Relaxed point defects in Ge2TeSe (Pm)

Each is one defect in a periodic cell, named by the atoms that it adds and removes. Nearby atoms may have rearranged, and its site needn't be the most stable one. Unless it was free, the lattice is the bulk crystal's, which may come from another functional.

One interstitial Mg atom (Ge24MgSe12Te12, charge +2), loosely relaxed in r2SCAN+rVV10:
49
Lattice="4.7294 -8.0892 -5.8856 4.7294 8.0892 -5.8856 3.3687 0 11.7906" pbc="T T T"
Te 8.997 -0.121 -8.762
Ge 9.065 0.068 -5.874
Se 6.387 -2.028 -5.698
Se 6.502 1.99 -5.703
Ge 4.968 4.073 -5.736
Ge 6.498 -6.085 -3.108
Ge 6.463 -1.976 -3.124
Ge 6.571 1.977 -3.101
Ge 6.614 6.045 -3.134
Te 8.374 -4.062 -2.899
Te 8.505 -0.097 -2.865
Te 4.258 4.005 -2.896
Te 4.209 -4.122 -2.833
Te 4.18 -0.025 -2.794
Te 8.541 3.943 -2.825
Ge 4.209 -3.937 0.014
Ge 8.494 0.185 0.005
Ge 4.04 0.283 0.02
Ge 8.604 4.12 -0.004
Se 10.373 1.913 0.147
Se 5.894 2.041 0.137
Ge 4.261 4.191 0.078
Se 6.08 -6.191 0.156
Se 1.901 -2.182 0.18
Se 5.952 -2.041 0.17
Se 1.699 1.949 0.185
Se 6.075 6.015 0.207
Ge 7.983 -3.652 0.268
Se 10.004 -1.998 0.341
Ge 6.069 -6.109 2.734
Ge 6.086 1.922 2.658
Ge 10.389 1.956 2.746
Ge 6.152 6.164 2.717
Ge 6.009 -1.997 2.784
Ge 10.366 -2.042 2.926
Te 8.162 3.928 2.988
Te 7.983 -4.096 3.07
Te 8.008 -0.058 3.054
Te 3.795 -0.031 3.061
Mg 5.882 4.04 4.721
Ge 8.015 -7.936 5.948
Ge 3.771 0.127 5.912
Ge 8.026 0.134 5.919
Ge 7.997 -3.825 5.977
Se 5.606 -2.11 6.03
Se 5.63 1.847 6.103
Ge 5.62 -2.025 8.626
Ge 5.64 2.06 8.649
Te 3.365 -0.047 8.924

One interstitial Mg atom (Ge24MgSe12Te12), loosely relaxed in r2SCAN+rVV10:
49
Lattice="4.7294 -8.0892 -5.8856 4.7294 8.0892 -5.8856 3.3687 0 11.7906" pbc="T T T"
Te 8.95 -0.028 -8.806
Ge 9.056 0.032 -5.929
Se 6.451 -2.058 -5.699
Se 6.328 1.904 -5.656
Ge 6.579 6.103 -3.28
Ge 6.551 -5.995 -3.128
Ge 6.508 -2.015 -3.136
Ge 6.492 2.026 -3.049
Te 4.219 -4.061 -2.894
Te 8.549 -4.043 -2.861
Te 4.207 -0.038 -2.853
Te 8.503 -0.028 -2.9
Te 4.25 4.021 -2.851
Te 8.487 4.003 -2.874
Ge 8.48 -4.153 0.009
Ge 4.113 -3.858 -0.007
Ge 4.145 -0.04 0.028
Ge 8.362 0.061 0.009
Ge 4.158 3.842 0.028
Ge 8.394 4.221 0.001
Se 6.051 -6.2 0.144
Se 2.124 -2.046 0.086
Se 6.164 6.105 0.055
Se 10.081 -2.053 0.221
Se 5.938 -2.031 0.199
Se 10.174 1.917 0.205
Se 6.018 1.977 0.158
Se 1.872 2.198 0.15
Ge 5.985 6.099 2.593
Ge 6.023 -6.063 2.692
Ge 6.043 2.016 2.727
Ge 6.012 -2.013 2.779
Ge 10.283 -2.023 2.787
Ge 10.273 2.063 2.791
Te 8.023 -4.071 3.014
Te 3.768 0.014 3.041
Te 8.043 -0.04 3.02
Te 8.035 4.02 2.987
Mg 7.797 6.128 5.126
Ge 8.073 -3.994 5.908
Ge 3.494 -0.109 5.924
Ge 8.043 -0.103 5.911
Se 5.488 -2.074 6.016
Ge 7.756 -7.44 6.119
Se 5.632 2.036 6.066
Ge 7.749 3.548 6.144
Ge 5.627 -2.005 8.564
Ge 5.594 2.018 8.676
Te 3.344 0.038 8.93

One interstitial Mg atom (Ge24MgSe12Te12, charge +1, atomic moments summing to 0.5 μB), relaxed in r2SCAN+rVV10:
49
Lattice="4.7294 -8.0892 -5.8856 4.7294 8.0892 -5.8856 3.3687 0 11.7906" pbc="T T T"
Te 8.976 -0.017 -8.788
Ge 9.104 0.06 -5.907
Se 6.469 -5.913 -5.678
Se 6.438 -2.044 -5.691
Se 6.306 1.88 -5.66
Ge 6.561 6.088 -3.286
Ge 6.543 -5.985 -3.066
Ge 6.519 -2.007 -3.121
Ge 6.498 2.012 -3.053
Te 4.209 -4.042 -2.891
Te 8.548 -4.035 -2.867
Te 4.191 -0.042 -2.851
Te 8.507 -0.022 -2.902
Te 8.481 4.002 -2.872
Te 4.24 4.014 -2.848
Ge 8.506 -4.091 0.021
Ge 4.129 -3.859 -0.001
Ge 4.136 -0.048 0.004
Ge 8.444 0.099 0.011
Ge 4.18 3.844 0.017
Ge 8.407 4.186 -0.015
Se 6.148 6.089 0.038
Se 2.092 -2.064 0.084
Se 5.988 1.978 0.14
Se 6.058 -6.166 0.152
Se 5.93 -2.024 0.181
Se 10.122 -2.024 0.234
Se 10.256 1.959 0.208
Ge 5.984 6.083 2.567
Ge 6.028 -6.049 2.693
Ge 6.014 2.001 2.716
Ge 6.024 -2.006 2.763
Ge 10.302 -2.007 2.815
Ge 10.3 2.066 2.8
Te 8.029 -4.056 3.005
Te 8.035 -0.033 3.011
Te 8.014 3.989 2.989
Te 3.738 0 3.057
Mg 7.802 6.056 5.054
Ge 8.056 -3.909 5.927
Ge 3.535 -0.15 5.898
Ge 8.026 -0.106 5.903
Se 5.454 -2.074 6.008
Ge 7.816 -7.505 6.128
Se 5.62 2.045 6.061
Ge 7.748 3.51 6.129
Ge 5.609 -2.008 8.569
Ge 5.59 2.019 8.664
Te 3.31 0.021 8.947
